Relaxed structures from a DFT study of these cases:
- a (001) superlattice of rutile TiO2 and SnO2; 5 and 1 cation planes in turn, stress-free
- rutile SnO2; stress-free

They can include metastable forms, forms that only their symmetry keeps from distorting, and reference structures, such as a clean host or a free molecule. Many lattices were held, and may come from another functional. Learned potentials proposed many of the starting structures, and made any amorphous part.

A crystal, started in the rutile structure (SnTi5O12), loosely relaxed in PBEsol with the lattice free:
{"group": "C2/m", "cell": {"a": 6.553, "b": 6.534, "c": 8.962, "beta": 90.06}, "sites": [["O", "4g", 0, 0.3052, 0], ["O", "4i", 0.1873, 0, 0.5004], ["O", "4i", 0.1945, 0, 0.8365], ["O", "4i", 0.1945, 0, 0.1635], ["O", "8j", 0.0001, 0.2996, 0.6773], ["Sn", "2d", 0, 0.5, 0.5], ["Ti", "2a", 0, 0, 0], ["Ti", "4i", 0.0122, 0.5, 0.8385], ["Ti", "4i", 0.0133, 0, 0.6711]]}

A crystal, started in the rutile structure (SnTi5O12), relaxed in PBEsol with the lattice free:
{"group": "Cmcm", "cell": {"a": 6.53, "b": 6.563, "c": 17.926}, "sites": [["O", "8f", 0, 0.1872, 0.0001], ["O", "8f", 0, 0.1927, 0.1681], ["O", "8f", 0, 0.1958, 0.6678], ["O", "8g", 0.1948, 0.497, 0.25], ["O", "16h", 0.2004, 0.499, 0.0885], ["Sn", "4b", 0, 0.5, 0], ["Ti", "4c", 0, 0.018, 0.75], ["Ti", "8f", 0, 0.0074, 0.5852], ["Ti", "8f", 0, 0.4807, 0.1693]]}

A crystal, started in the rutile structure (SnTi5O12), relaxed in r2SCAN+rVV10 with the lattice free:
{"group": "Cmcm", "cell": {"a": 6.518, "b": 6.536, "c": 17.972}, "sites": [["O", "8f", 0, 0.1879, 0.0001], ["O", "8f", 0, 0.1939, 0.168], ["O", "8f", 0, 0.196, 0.6679], ["O", "8g", 0.195, 0.498, 0.25], ["O", "16h", 0.2002, 0.4994, 0.0881], ["Sn", "4b", 0, 0.5, 0], ["Ti", "4c", 0, 0.0138, 0.75], ["Ti", "8f", 0, 0.0045, 0.5852], ["Ti", "8f", 0, 0.4866, 0.1691]]}

A crystal, started in the rutile structure (SnTi5O12), relaxed in LDA with the lattice free:
{"group": "Cmcm", "cell": {"a": 6.482, "b": 6.483, "c": 17.798}, "sites": [["O", "8f", 0, 0.1874, 0.0001], ["O", "8f", 0, 0.1945, 0.1682], ["O", "8f", 0, 0.1962, 0.668], ["O", "8g", 0.1954, 0.499, 0.25], ["O", "16h", 0.2009, 0.4997, 0.0886], ["Sn", "4b", 0, 0.5, 0], ["Ti", "4c", 0, 0.0076, 0.75], ["Ti", "8f", 0, 0.002, 0.5855], ["Ti", "8f", 0, 0.493, 0.1692]]}
